Relaxed structures from a DFT study of these cases:
- MoO2Cl2 adsorbed on a full inhibitor layer of pyridine (bound by pyridine → C5H4N* + ½ H2; 4.7 per nm²) on bare W(110)
- the reaction MoO2Cl2 → MoOCl2* + O* at a full inhibitor layer of pyridine (bound by pyridine → C5H4N* + ½ H2; 4.7 per nm²) on bare W(110)
- the reaction MoO2Cl2 → MoO2Cl2* (between the inhibitors) at a full inhibitor layer of pyridine (bound by pyridine → C5H4N* + ½ H2; 4.7 per nm²) on bare W(110)
- the reaction MoO2Cl2 → MoO2Cl* + Cl* at a full inhibitor layer of pyridine (bound by pyridine → C5H4N* + ½ H2; 4.7 per nm²) on bare W(110)
- MoO2Cl2 adsorbed on a full inhibitor layer of pyridine (bound by pyridine → C5H4N* + ½ H2; 4.7 per nm²), less one molecule per cell, on bare W(110)
- the reaction [C5H4N]* + MoO2Cl2 → Cl* + [C5H4N]MoO2Cl* at a full inhibitor layer of pyridine (bound by pyridine → C5H4N* + ½ H2; 4.7 per nm²), less one molecule per cell, on bare W(110)
- the reaction MoO2Cl2 → MoOCl2* + O* at a full inhibitor layer of pyridine (bound by pyridine → C5H4N* + ½ H2; 4.7 per nm²), less one molecule per cell, on bare W(110)
- the reaction MoO2Cl2 → MoO2Cl2* (between the inhibitors) at a full inhibitor layer of pyridine (bound by pyridine → C5H4N* + ½ H2; 4.7 per nm²), less one molecule per cell, on bare W(110)

They can include metastable forms and reference structures, such as a clean host or a free molecule. Learned potentials proposed many of the starting structures, and made any amorphous part.

A slab (C35Cl2H28MoN7O2W84), relaxed in r2SCAN+rVV10 with the first 42 atoms held:
159
Lattice="12.9382 0 0 -5.9863 11.47 0 0 0 30" pbc="T T F"
W 3.862 0.273 6
W 11.586 0.819 6
W 6.373 1.365 6
W 1.159 1.912 6
W 8.883 2.458 6
W 3.669 3.004 6
W -1.545 3.55 6
W 6.179 4.096 6
W 0.965 4.643 6
W 8.69 5.189 6
W 3.476 5.735 6
W -1.738 6.281 6
W 5.986 6.827 6
W 0.772 7.374 6
W 8.497 7.92 6
W 3.283 8.466 6
W -1.931 9.012 6
W 5.793 9.558 6
W 0.579 10.104 6
W -4.635 10.651 6
W 3.09 11.197 6
W 0 0 8.235
W 7.724 0.546 8.235
W 2.51 1.092 8.235
W 10.235 1.639 8.235
W 5.021 2.185 8.235
W -0.193 2.731 8.235
W 7.531 3.277 8.235
W 2.317 3.823 8.235
W 10.042 4.37 8.235
W 4.828 4.916 8.235
W -0.386 5.462 8.235
W 7.338 6.008 8.235
W 2.124 6.554 8.235
W -3.09 7.101 8.235
W 4.635 7.647 8.235
W -0.579 8.193 8.235
W 7.145 8.739 8.235
W 1.931 9.285 8.235
W -3.283 9.832 8.235
W 4.441 10.378 8.235
W -0.772 10.924 8.235
W 3.273 8.478 10.45
W 5.8 9.546 10.439
W -4.631 10.624 10.443
W 3.856 0.272 10.473
W 11.576 0.814 10.485
W 6.368 1.364 10.489
W 1.162 1.899 10.47
W 8.871 2.454 10.479
W 3.686 3.038 10.47
W -1.545 3.54 10.485
W 6.205 4.103 10.482
W 0.973 4.626 10.456
W 8.71 5.187 10.465
W 3.478 5.751 10.497
W -1.739 6.279 10.472
W 5.996 6.825 10.49
W 0.77 7.382 10.468
W 8.499 7.924 10.469
W -1.913 9.005 10.464
W 0.575 10.114 10.477
W 3.098 11.191 10.462
W 2.498 1.093 12.575
W 5.047 2.182 12.649
W 2.286 3.784 12.636
W -0.371 5.451 12.605
W 6.921 11.461 12.634
W 7.817 0.531 12.705
W 10.26 1.677 12.702
W -0.188 2.786 12.681
W 7.545 3.267 12.661
W 9.982 4.395 12.672
W 4.845 4.891 12.749
W 7.277 6.006 12.705
W 2.146 6.567 12.67
W -3.127 7.123 12.655
W 4.648 7.701 12.656
W -0.582 8.212 12.651
W 7.125 8.752 12.691
W 1.885 9.262 12.675
W -3.261 9.858 12.709
W 4.455 10.379 12.667
W -0.835 10.892 12.67
C -1.33 6.616 14.184
N 5.495 0.811 14.326
C 6.738 1.546 14.306
N -2.525 5.816 14.331
C -0.244 1.147 14.425
C 3.5 4.522 14.432
N 11.529 1.931 14.468
N 2.36 5.325 14.456
C 2.396 10.275 14.546
C 6.052 6.046 14.554
N 4.995 6.957 14.602
N 7.657 9.123 14.748
C -3.935 9.397 14.704
N 3.749 10.564 14.678
H 0.018 7.946 15.241
C -0.889 7.351 15.339
H 3.841 0.168 15.404
C 4.791 0.672 15.512
H 0.639 5.879 15.489
H 1.459 0.491 15.566
C 0.553 1.087 15.605
C 7.176 2.075 15.565
H 8.125 2.598 15.597
C 11.212 2.623 15.615
H 4.681 3.151 15.557
H 10.322 3.234 15.562
C 3.776 3.737 15.575
H 9.007 5.037 15.643
C 1.532 5.282 15.554
C 9.849 5.707 15.586
H 0.557 10.076 15.626
H 3.475 7.866 15.674
C 1.619 10.272 15.719
H 7.181 4.678 15.764
C 6.427 5.45 15.777
C 4.334 7.208 15.759
H 5.93 8.872 15.83
C 6.989 9.058 15.903
C -3.269 9.524 15.933
H -2.201 9.681 15.927
C 4.286 10.861 15.875
H 5.34 11.103 15.882
C -1.492 7.213 16.555
C 5.276 1.11 16.7
C 6.496 1.838 16.727
C 2.989 3.769 16.697
C 1.83 4.563 16.675
C -2.605 6.344 16.684
C 0.161 1.696 16.768
C -1.001 2.498 16.763
C 5.843 5.803 16.976
C 4.752 6.682 16.958
C 2.178 10.538 16.957
C 3.536 10.853 17.033
C 7.612 9.225 17.126
C -3.953 9.449 17.137
H -1.105 7.736 17.423
H 1.154 4.61 17.52
H 4.706 0.937 17.604
H -1.314 3.038 17.647
H 3.257 3.193 17.575
H -3.085 6.179 17.637
H 0.747 1.589 17.674
H 6.89 2.2 17.666
O 8.807 3.771 17.691
H 6.187 5.359 17.903
H 4.218 6.938 17.865
H 1.567 10.539 17.852
H 7.031 9.168 18.037
H 3.998 11.122 17.974
H -3.421 9.561 18.076
Mo 9.089 3.302 19.307
O 9.389 1.639 19.462
Cl -2.107 4.534 20.14
Cl 7.279 3.915 20.563

A slab (C35Cl2H28MoN7O2W84), relaxed in r2SCAN+rVV10 with the first 42 atoms held:
159
Lattice="12.9382 0 0 -5.9863 11.47 0 0 0 30" pbc="T T F"
W 3.862 0.273 6
W 11.586 0.819 6
W 6.373 1.365 6
W 1.159 1.912 6
W 8.883 2.458 6
W 3.669 3.004 6
W -1.545 3.55 6
W 6.179 4.096 6
W 0.965 4.643 6
W 8.69 5.189 6
W 3.476 5.735 6
W -1.738 6.281 6
W 5.986 6.827 6
W 0.772 7.374 6
W 8.497 7.92 6
W 3.283 8.466 6
W -1.931 9.012 6
W 5.793 9.558 6
W 0.579 10.104 6
W -4.635 10.651 6
W 3.09 11.197 6
W 0 0 8.235
W 7.724 0.546 8.235
W 2.51 1.092 8.235
W 10.235 1.639 8.235
W 5.021 2.185 8.235
W -0.193 2.731 8.235
W 7.531 3.277 8.235
W 2.317 3.823 8.235
W 10.042 4.37 8.235
W 4.828 4.916 8.235
W -0.386 5.462 8.235
W 7.338 6.008 8.235
W 2.124 6.554 8.235
W -3.09 7.101 8.235
W 4.635 7.647 8.235
W -0.579 8.193 8.235
W 7.145 8.739 8.235
W 1.931 9.285 8.235
W -3.283 9.832 8.235
W 4.441 10.378 8.235
W -0.772 10.924 8.235
W 3.274 8.478 10.449
W 5.801 9.546 10.439
W -4.632 10.624 10.444
W 3.856 0.272 10.474
W 11.576 0.814 10.487
W 6.368 1.363 10.488
W 1.162 1.898 10.471
W 8.871 2.455 10.479
W 3.686 3.038 10.47
W -1.544 3.541 10.485
W 6.205 4.104 10.483
W 0.974 4.626 10.456
W 8.71 5.186 10.465
W 3.478 5.751 10.497
W -1.739 6.279 10.473
W 5.996 6.825 10.491
W 0.77 7.382 10.468
W 8.499 7.924 10.47
W -1.913 9.005 10.464
W 0.575 10.114 10.477
W 3.098 11.191 10.462
W 2.498 1.092 12.575
W 5.047 2.182 12.648
W 2.288 3.784 12.637
W -0.366 5.448 12.605
W 6.921 11.46 12.638
W 7.815 0.531 12.701
W 10.259 1.675 12.702
W -0.188 2.785 12.682
W 7.546 3.266 12.662
W 9.981 4.393 12.673
W 7.278 6.004 12.705
W 2.148 6.567 12.67
W -3.126 7.123 12.653
W 4.648 7.702 12.656
W -0.583 8.213 12.651
W 7.127 8.751 12.694
W 1.887 9.262 12.676
W -3.261 9.86 12.711
W 4.455 10.379 12.666
W -0.834 10.893 12.671
W 4.844 4.891 12.751
C -1.33 6.611 14.179
N 5.497 0.816 14.325
C 6.743 1.55 14.304
N -2.526 5.812 14.331
C -0.25 1.151 14.429
C 3.494 4.523 14.432
N 11.517 1.927 14.469
N 2.357 5.332 14.46
C 6.051 6.04 14.554
N 4.997 6.954 14.6
C 2.39 10.266 14.55
C -3.934 9.407 14.708
N 3.745 10.554 14.676
N 7.661 9.12 14.753
H 0.021 7.948 15.224
C -0.89 7.36 15.325
H 3.84 0.18 15.4
C 4.795 0.674 15.51
H 0.641 5.894 15.497
H 1.454 0.511 15.576
C 0.54 1.094 15.612
C 7.187 2.065 15.568
H 8.137 2.586 15.601
C 11.185 2.607 15.619
H 4.664 3.137 15.551
H 10.293 3.216 15.562
C 3.764 3.729 15.571
H 8.999 5.055 15.648
C 1.53 5.289 15.558
C 9.841 5.724 15.584
H 0.554 10.072 15.634
H 3.478 7.865 15.67
C 1.617 10.262 15.725
H 7.172 4.664 15.762
C 6.422 5.441 15.776
C 4.335 7.206 15.756
H 5.939 8.85 15.84
C 6.996 9.048 15.91
C -3.267 9.542 15.936
H -2.2 9.708 15.927
C 4.288 10.841 15.872
H 5.343 11.08 15.876
C -1.501 7.242 16.54
C 5.287 1.097 16.701
C 6.514 1.815 16.731
C 2.975 3.759 16.693
C 1.821 4.56 16.674
C -2.616 6.379 16.673
C 0.131 1.687 16.779
C -1.041 2.474 16.774
C 5.839 5.795 16.975
C 4.752 6.679 16.956
C 2.183 10.517 16.963
C 3.542 10.824 17.034
C 7.619 9.224 17.133
C -3.948 9.462 17.141
H -1.116 7.774 17.403
H 1.144 4.606 17.518
H 4.718 0.918 17.605
H 3.238 3.175 17.567
H -3.102 6.236 17.627
H 0.712 1.577 17.688
H 6.922 2.153 17.673
H -1.377 2.995 17.661
O 8.822 3.762 17.672
H 6.181 5.354 17.905
H 4.219 6.938 17.862
H 1.575 10.512 17.861
H 7.04 9.159 18.045
H 4.016 11.071 17.975
H -3.416 9.58 18.08
Mo 8.876 3.714 19.377
Cl 9.012 1.537 20.079
O 7.539 4.493 20.069
Cl -2.089 4.645 20.079

A slab (C35Cl2H28MoN7O2W84, net moment 0.7 μB), relaxed in r2SCAN+rVV10 with the first 42 atoms held:
159
Lattice="12.9382 0 0 -5.9863 11.47 0 0 0 30" pbc="T T F"
W 3.862 0.273 6
W 11.586 0.819 6
W 6.373 1.365 6
W 1.159 1.912 6
W 8.883 2.458 6
W 3.669 3.004 6
W -1.545 3.55 6
W 6.179 4.096 6
W 0.965 4.643 6
W 8.69 5.189 6
W 3.476 5.735 6
W -1.738 6.281 6
W 5.986 6.827 6
W 0.772 7.374 6
W 8.497 7.92 6
W 3.283 8.466 6
W -1.931 9.012 6
W 5.793 9.558 6
W 0.579 10.104 6
W -4.635 10.651 6
W 3.09 11.197 6
W 0 0 8.235
W 7.724 0.546 8.235
W 2.51 1.092 8.235
W 10.235 1.639 8.235
W 5.021 2.185 8.235
W -0.193 2.731 8.235
W 7.531 3.277 8.235
W 2.317 3.823 8.235
W 10.042 4.37 8.235
W 4.828 4.916 8.235
W -0.386 5.462 8.235
W 7.338 6.008 8.235
W 2.124 6.554 8.235
W -3.09 7.101 8.235
W 4.635 7.647 8.235
W -0.579 8.193 8.235
W 7.145 8.739 8.235
W 1.931 9.285 8.235
W -3.283 9.832 8.235
W 4.441 10.378 8.235
W -0.772 10.924 8.235
W 3.274 8.478 10.449
W 5.8 9.545 10.438
W -4.632 10.624 10.444
W 3.856 0.271 10.474
W 11.575 0.814 10.487
W 6.368 1.363 10.488
W 1.162 1.899 10.47
W 8.87 2.454 10.48
W 3.685 3.038 10.47
W -1.545 3.541 10.486
W 6.205 4.103 10.483
W 0.973 4.627 10.457
W 8.71 5.186 10.465
W 3.478 5.751 10.497
W -1.738 6.279 10.474
W 5.996 6.825 10.491
W 0.771 7.382 10.468
W 8.499 7.923 10.469
W -1.913 9.005 10.464
W 0.576 10.115 10.478
W 3.098 11.192 10.463
W 2.498 1.092 12.575
W 5.046 2.181 12.647
W 2.288 3.784 12.638
W -0.367 5.451 12.607
W 6.921 11.459 12.635
W 7.814 0.531 12.704
W 10.262 1.677 12.707
W -0.186 2.786 12.68
W 7.546 3.266 12.662
W 9.983 4.394 12.671
W 7.279 6.005 12.703
W 2.148 6.568 12.67
W -3.127 7.124 12.654
W 4.648 7.702 12.657
W -0.582 8.212 12.651
W 7.126 8.752 12.692
W 1.887 9.262 12.676
W -3.261 9.858 12.71
W 4.455 10.378 12.664
W -0.836 10.892 12.669
W 4.845 4.893 12.751
C -1.33 6.629 14.183
N 5.492 0.806 14.325
C 6.732 1.547 14.304
N -2.512 5.812 14.328
C -0.238 1.146 14.426
C 3.495 4.527 14.432
N 11.533 1.928 14.47
N 2.359 5.335 14.459
C 2.39 10.283 14.545
C 6.059 6.044 14.553
N 5.001 6.952 14.601
N 7.658 9.124 14.749
C -3.934 9.396 14.706
N 3.744 10.572 14.674
H 0.01 7.963 15.242
C -0.892 7.36 15.34
H 3.839 0.159 15.401
C 4.786 0.669 15.509
H 0.644 5.899 15.497
H 1.464 0.49 15.566
C 0.558 1.086 15.605
C 7.165 2.08 15.563
H 8.111 2.608 15.601
C 11.214 2.617 15.619
H 4.671 3.15 15.553
H 10.319 3.221 15.571
C 3.77 3.741 15.574
H 9.036 5.008 15.646
C 1.534 5.297 15.559
C 9.867 5.691 15.584
H 0.553 10.085 15.627
H 3.483 7.861 15.675
C 1.615 10.282 15.719
H 7.202 4.686 15.765
C 6.441 5.452 15.775
C 4.343 7.204 15.759
H 5.93 8.877 15.831
C 6.99 9.06 15.904
C -3.268 9.52 15.936
H -2.199 9.677 15.93
C 4.282 10.87 15.87
H 5.337 11.11 15.875
C -1.491 7.21 16.557
C 5.266 1.113 16.697
C 6.482 1.847 16.724
C 2.986 3.777 16.698
C 1.83 4.575 16.679
C -2.592 6.329 16.684
C 0.167 1.695 16.769
C -0.996 2.493 16.766
C 5.857 5.803 16.976
C 4.765 6.68 16.959
C 2.175 10.553 16.956
C 3.532 10.869 17.029
C 7.613 9.223 17.128
C -3.951 9.443 17.14
H -1.106 7.731 17.427
H 1.156 4.624 17.525
H 4.695 0.94 17.601
H 3.254 3.202 17.577
O 8.809 3.759 17.619
H -3.064 6.148 17.638
H 0.752 1.586 17.674
H 6.87 2.218 17.662
H -1.312 3.029 17.652
H 6.207 5.363 17.903
H 4.233 6.937 17.866
H 1.566 10.56 17.852
H 7.032 9.165 18.039
H 3.992 11.144 17.969
H -3.42 9.55 18.079
Mo 9.082 3.276 19.242
O 9.372 1.611 19.44
Cl -2.135 4.545 20.105
Cl 7.281 3.956 20.502

A slab (C35Cl2H28MoN7O2W84), relaxed in r2SCAN+rVV10 with the first 42 atoms held:
159
Lattice="12.9382 0 0 -5.9863 11.47 0 0 0 30" pbc="T T F"
W 3.862 0.273 6
W 11.586 0.819 6
W 6.373 1.365 6
W 1.159 1.912 6
W 8.883 2.458 6
W 3.669 3.004 6
W -1.545 3.55 6
W 6.179 4.096 6
W 0.965 4.643 6
W 8.69 5.189 6
W 3.476 5.735 6
W -1.738 6.281 6
W 5.986 6.827 6
W 0.772 7.374 6
W 8.497 7.92 6
W 3.283 8.466 6
W -1.931 9.012 6
W 5.793 9.558 6
W 0.579 10.104 6
W -4.635 10.651 6
W 3.09 11.197 6
W 0 0 8.235
W 7.724 0.546 8.235
W 2.51 1.092 8.235
W 10.235 1.639 8.235
W 5.021 2.185 8.235
W -0.193 2.731 8.235
W 7.531 3.277 8.235
W 2.317 3.823 8.235
W 10.042 4.37 8.235
W 4.828 4.916 8.235
W -0.386 5.462 8.235
W 7.338 6.008 8.235
W 2.124 6.554 8.235
W -3.09 7.101 8.235
W 4.635 7.647 8.235
W -0.579 8.193 8.235
W 7.145 8.739 8.235
W 1.931 9.285 8.235
W -3.283 9.832 8.235
W 4.441 10.378 8.235
W -0.772 10.924 8.235
W 1.168 1.918 10.444
W 8.869 2.461 10.435
W 3.662 3.028 10.45
W 8.737 5.188 10.446
W -4.623 10.625 10.441
W 3.85 0.269 10.526
W 11.565 0.806 10.459
W 6.359 1.353 10.475
W -1.539 3.546 10.457
W 6.197 4.108 10.47
W 0.976 4.649 10.454
W 3.482 5.745 10.498
W -1.712 6.283 10.488
W 5.987 6.832 10.457
W 0.768 7.383 10.485
W 8.511 7.918 10.466
W 3.273 8.48 10.481
W 5.767 9.562 10.457
W 0.536 10.104 10.508
W 3.082 11.184 10.483
W -1.919 9.005 10.581
W 0.002 0.029 12.534
W 7.67 0.535 12.618
W 10.224 1.661 12.614
W 5.04 2.256 12.59
W -0.181 2.749 12.614
W 7.587 3.274 12.627
W 2.29 3.753 12.616
W 10.027 4.336 12.618
W -0.388 5.445 12.609
W 7.336 6.026 12.625
W 7.117 8.728 12.594
W 2.579 1.118 12.68
W 4.853 4.962 12.743
W 2.159 6.518 12.678
W 4.681 7.643 12.662
W 1.957 9.201 12.688
W -3.375 9.842 12.724
W -3.173 7.155 12.839
W -0.603 8.145 12.811
W 4.45 10.399 12.849
W -0.716 10.895 12.934
O -2.657 11.251 14.064
C 12.133 1.18 14.155
C 6.446 1.96 14.168
N -2.291 5.521 14.278
C -1.315 6.572 14.337
N 10.835 0.595 14.361
C 3.607 4.346 14.401
N 2.47 5.169 14.421
N 8.088 9.23 14.361
O -0.862 9.439 14.445
N 6.369 0.57 14.491
C 6.463 6.218 14.547
N 5.156 6.69 14.574
C -3.763 8.342 14.598
C 2.621 9.266 14.751
N 3.96 9.545 14.789
H 7.036 3.898 14.938
H 7.117 10.962 14.975
C 7.066 2.827 15.127
C -0.244 1.949 15.238
H 0.799 2.244 15.177
H 9.572 4.025 15.262
C -5.152 10.182 15.301
C 10.307 4.809 15.422
H 0.786 5.757 15.436
C 10.166 0.851 15.531
C 1.676 5.173 15.533
H 9.193 0.389 15.613
H 4.717 2.907 15.556
C 3.883 3.59 15.572
C -0.81 6.827 15.645
H 3.453 7.075 15.689
H -0.112 7.635 15.746
C 6.635 0.207 15.784
H 8.137 5.682 15.784
C 7.092 5.966 15.791
C 4.478 6.744 15.752
Mo -2.222 10.077 15.758
C 4.642 9.599 15.943
H 5.704 9.782 15.864
C -3.32 8.22 15.963
H 0.937 8.877 16.013
C 1.993 9.067 15.988
H 0.375 10.676 16.06
H -2.836 7.327 16.298
C -0.94 2.14 16.408
C 7.434 2.388 16.378
C 10.704 1.592 16.548
C -2.044 5.028 16.627
C -4.624 10.183 16.564
C 7.155 1.056 16.724
C 3.149 3.727 16.722
C 2.002 4.539 16.692
C -1.111 6.077 16.748
C 6.418 6.094 16.98
C 5.062 6.446 16.952
C -3.75 9.15 16.976
Cl 3.726 0.567 17.069
H 7.821 3.09 17.108
H -0.468 2.661 17.233
C 2.67 9.174 17.193
C 4.033 9.44 17.173
H -4.898 10.983 17.239
H 10.132 1.713 17.459
H 10.603 4.419 17.473
H 3.426 3.181 17.613
H 1.355 4.654 17.554
H 7.29 0.68 17.731
H -0.664 6.332 17.7
Cl -0.865 9.237 17.651
H 6.924 5.921 17.924
H 4.477 6.533 17.858
H -3.537 8.968 18.018
H 2.125 9.048 18.122
H 4.629 9.5 18.075

A slab (C35Cl2H28MoN7O2W84, net moment 1.8 μB), relaxed in r2SCAN+rVV10 with the first 42 atoms held:
159
Lattice="12.9382 0 0 -5.9863 11.47 0 0 0 30" pbc="T T F"
W 3.862 0.273 6
W 11.586 0.819 6
W 6.373 1.365 6
W 1.159 1.912 6
W 8.883 2.458 6
W 3.669 3.004 6
W -1.545 3.55 6
W 6.179 4.096 6
W 0.965 4.643 6
W 8.69 5.189 6
W 3.476 5.735 6
W -1.738 6.281 6
W 5.986 6.827 6
W 0.772 7.374 6
W 8.497 7.92 6
W 3.283 8.466 6
W -1.931 9.012 6
W 5.793 9.558 6
W 0.579 10.104 6
W -4.635 10.651 6
W 3.09 11.197 6
W 0 0 8.235
W 7.724 0.546 8.235
W 2.51 1.092 8.235
W 10.235 1.639 8.235
W 5.021 2.185 8.235
W -0.193 2.731 8.235
W 7.531 3.277 8.235
W 2.317 3.823 8.235
W 10.042 4.37 8.235
W 4.828 4.916 8.235
W -0.386 5.462 8.235
W 7.338 6.008 8.235
W 2.124 6.554 8.235
W -3.09 7.101 8.235
W 4.635 7.647 8.235
W -0.579 8.193 8.235
W 7.145 8.739 8.235
W 1.931 9.285 8.235
W -3.283 9.832 8.235
W 4.441 10.378 8.235
W -0.772 10.924 8.235
W 8.87 2.464 10.436
W 8.739 5.187 10.442
W 3.849 0.277 10.522
W 11.568 0.804 10.468
W 6.359 1.354 10.472
W 1.166 1.918 10.451
W 3.659 3.027 10.454
W -1.537 3.546 10.459
W 6.196 4.108 10.467
W 0.977 4.649 10.455
W 3.483 5.743 10.498
W -1.712 6.28 10.484
W 5.985 6.83 10.453
W 0.768 7.38 10.479
W 8.511 7.913 10.461
W 3.275 8.48 10.48
W 5.77 9.564 10.46
W 0.541 10.101 10.505
W -4.627 10.631 10.456
W 3.084 11.187 10.483
W -1.917 9.004 10.575
W 0.019 0.028 12.567
W 7.674 0.544 12.615
W 10.22 1.67 12.619
W 5.043 2.258 12.59
W -0.179 2.744 12.612
W 7.581 3.279 12.626
W 2.289 3.753 12.622
W 10.018 4.351 12.618
W -0.394 5.448 12.609
W 7.334 6.015 12.614
W 7.121 8.718 12.584
W 2.594 1.115 12.707
W 4.846 4.964 12.745
W 2.153 6.527 12.672
W 4.682 7.643 12.666
W 1.968 9.201 12.681
W -3.388 9.863 12.693
W -3.165 7.18 12.847
W -0.608 8.138 12.808
W 4.45 10.397 12.853
W -0.707 10.887 12.911
O -2.603 11.217 14.064
C 12.096 1.235 14.157
C 6.43 1.957 14.176
N -2.263 5.492 14.292
N -4.807 9.256 14.32
N 10.824 0.587 14.358
C 3.584 4.378 14.409
N 2.453 5.206 14.42
C -1.335 6.58 14.353
O -0.759 9.439 14.374
N 6.371 0.56 14.472
C 6.496 6.245 14.543
N 5.18 6.688 14.579
C -3.772 8.363 14.575
C 2.615 9.233 14.75
N 3.95 9.533 14.794
H 6.923 10.851 14.903
H 7.029 3.883 14.973
H 0.756 2.277 15.212
C 7.035 2.811 15.157
C -0.281 1.96 15.27
H 9.613 3.993 15.281
C -5.232 10.204 15.26
C 10.326 4.797 15.441
H 0.782 5.835 15.431
C 10.141 0.829 15.529
C 1.667 5.244 15.535
H 9.172 0.354 15.6
H 4.694 2.957 15.585
C 3.867 3.65 15.593
C -0.851 6.859 15.666
H 3.485 7.052 15.713
C 6.616 0.177 15.766
H 8.196 5.754 15.762
C 7.147 6.017 15.781
C 4.517 6.741 15.764
H -0.192 7.698 15.77
C -3.217 8.458 15.904
H 5.684 9.774 15.89
Mo -1.947 10.237 15.93
H 0.939 8.799 16
C 1.99 9.011 15.985
C 4.623 9.586 15.954
H 0.446 10.61 15.99
H -2.706 7.601 16.29
C -0.979 2.116 16.439
C 7.369 2.356 16.412
C -4.75 10.282 16.509
C 10.662 1.563 16.555
C 7.087 1.018 16.736
C 3.148 3.828 16.748
C 2.004 4.641 16.708
C -2.067 5.058 16.657
C -1.151 6.121 16.775
C -3.685 9.411 16.896
C 6.483 6.138 16.977
C 5.121 6.464 16.961
Cl 3.595 0.744 17.162
H 7.741 3.049 17.159
C 2.656 9.123 17.195
C 4.012 9.411 17.181
H -5.138 11.03 17.189
H -0.516 2.618 17.28
H 10.079 1.671 17.461
H 10.573 4.46 17.508
H 1.368 4.782 17.575
H 7.195 0.629 17.741
H 3.435 3.31 17.652
H -0.727 6.402 17.731
Cl -0.766 9.347 17.837
H 7.002 5.98 17.916
H 4.544 6.547 17.872
H -3.522 9.197 17.945
H 2.108 8.984 18.12
H 4.606 9.476 18.083

A slab (C35Cl2H28MoN7O2W84), relaxed in r2SCAN+rVV10 with the first 42 atoms held:
159
Lattice="12.9382 0 0 -5.9863 11.47 0 0 0 30" pbc="T T F"
W 3.862 0.273 6
W 11.586 0.819 6
W 6.373 1.365 6
W 1.159 1.912 6
W 8.883 2.458 6
W 3.669 3.004 6
W -1.545 3.55 6
W 6.179 4.096 6
W 0.965 4.643 6
W 8.69 5.189 6
W 3.476 5.735 6
W -1.738 6.281 6
W 5.986 6.827 6
W 0.772 7.374 6
W 8.497 7.92 6
W 3.283 8.466 6
W -1.931 9.012 6
W 5.793 9.558 6
W 0.579 10.104 6
W -4.635 10.651 6
W 3.09 11.197 6
W 0 0 8.235
W 7.724 0.546 8.235
W 2.51 1.092 8.235
W 10.235 1.639 8.235
W 5.021 2.185 8.235
W -0.193 2.731 8.235
W 7.531 3.277 8.235
W 2.317 3.823 8.235
W 10.042 4.37 8.235
W 4.828 4.916 8.235
W -0.386 5.462 8.235
W 7.338 6.008 8.235
W 2.124 6.554 8.235
W -3.09 7.101 8.235
W 4.635 7.647 8.235
W -0.579 8.193 8.235
W 7.145 8.739 8.235
W 1.931 9.285 8.235
W -3.283 9.832 8.235
W 4.441 10.378 8.235
W -0.772 10.924 8.235
W 3.859 0.274 10.437
W 6.395 1.373 10.447
W 6.179 4.102 10.417
W 0.959 4.648 10.438
W 8.465 7.921 10.436
W -1.924 8.989 10.446
W 11.579 0.816 10.496
W 1.143 1.906 10.52
W 8.888 2.464 10.484
W 3.672 3.013 10.469
W -1.558 3.521 10.525
W 8.707 5.179 10.469
W 3.474 5.764 10.453
W -1.731 6.263 10.465
W 5.977 6.824 10.499
W 0.769 7.393 10.455
W 3.275 8.477 10.477
W 5.798 9.561 10.504
W 0.571 10.108 10.456
W -4.64 10.646 10.493
W 3.1 11.205 10.494
W 4.982 2.099 12.611
W 2.333 3.884 12.582
W -0.353 5.465 12.608
W -3.034 7.102 12.649
W -3.264 9.769 12.564
W -0.743 10.929 12.592
W 7.683 0.535 12.659
W 2.51 1.007 12.731
W 7.483 3.425 12.651
W 10.077 4.382 12.733
W 7.376 6.102 12.662
W 2.151 6.551 12.672
W 4.679 7.631 12.662
W -0.589 8.18 12.665
W 7.198 8.735 12.735
W 1.959 9.25 12.74
W 4.417 10.389 12.748
W 10.246 1.6 12.786
W -0.079 2.619 12.769
W 4.818 4.923 12.779
W 6.853 11.417 12.808
O 1.719 2.555 13.987
O 5.799 3.421 13.969
C 8.502 2.047 14.092
C -3.802 10.992 14.317
N -1.477 5.351 14.428
N -5.034 10.259 14.421
C -2.031 6.66 14.464
C 6.857 7.147 14.507
C -0.524 1.328 14.639
Mo 3.729 3.024 14.555
C 8.612 3.417 14.63
N 7.683 1.109 14.724
H 9.659 3.825 14.665
C 3.828 5.318 14.678
N 2.587 5.984 14.683
N 5.545 7.572 14.661
Cl -0.521 9.676 14.668
N 11.072 1.603 14.798
C 2.653 9.61 14.789
N 3.887 10.206 14.84
H 3.942 0.068 15.377
H -0.649 3.738 15.452
H 8.641 6.57 15.518
C -2.98 11.019 15.469
C -1.106 4.709 15.588
H 1.344 1.201 15.708
H 0.925 6.637 15.676
C 7.61 6.861 15.654
C -2.091 7.281 15.749
H 6.566 9.345 15.704
C 7.535 9.802 15.655
C 0.284 1.351 15.797
C 7.052 1.39 15.839
C 1.888 6.157 15.799
H -2.488 8.285 15.802
C 7.99 3.622 15.918
C 4.334 4.92 15.944
C 5.03 7.702 15.895
H 5.454 10.95 15.941
C 10.566 1.785 16.033
H 5.363 4.589 16.023
H 3.988 7.974 15.952
C 2.067 9.286 16.029
C 4.469 10.521 16.001
H 9.504 1.886 16.131
H 1.14 8.742 16.051
H 6.391 0.63 16.241
C 7.227 2.642 16.49
H 8.195 4.538 16.456
C -3.351 10.482 16.677
Cl 3.633 2.088 16.836
C -1.252 5.284 16.812
C -4.618 9.894 16.77
C -1.756 6.61 16.894
C 7.055 6.938 16.923
C 2.35 5.735 17.048
C 5.752 7.402 17.04
C -0.229 1.601 17.056
C 3.586 5.134 17.12
C 11.344 1.816 17.175
C 2.646 9.651 17.236
C 3.866 10.303 17.229
H 6.748 2.793 17.449
H -2.69 10.556 17.532
H -0.94 4.736 17.691
H 7.94 9.492 17.7
H 7.639 6.674 17.798
H 0.438 1.619 17.911
H 1.734 5.891 17.923
H -1.888 7.085 17.861
H 5.261 7.501 18
H 10.859 1.983 18.129
H 3.987 4.805 18.071
H 4.374 10.608 18.135
H 2.149 9.408 18.17
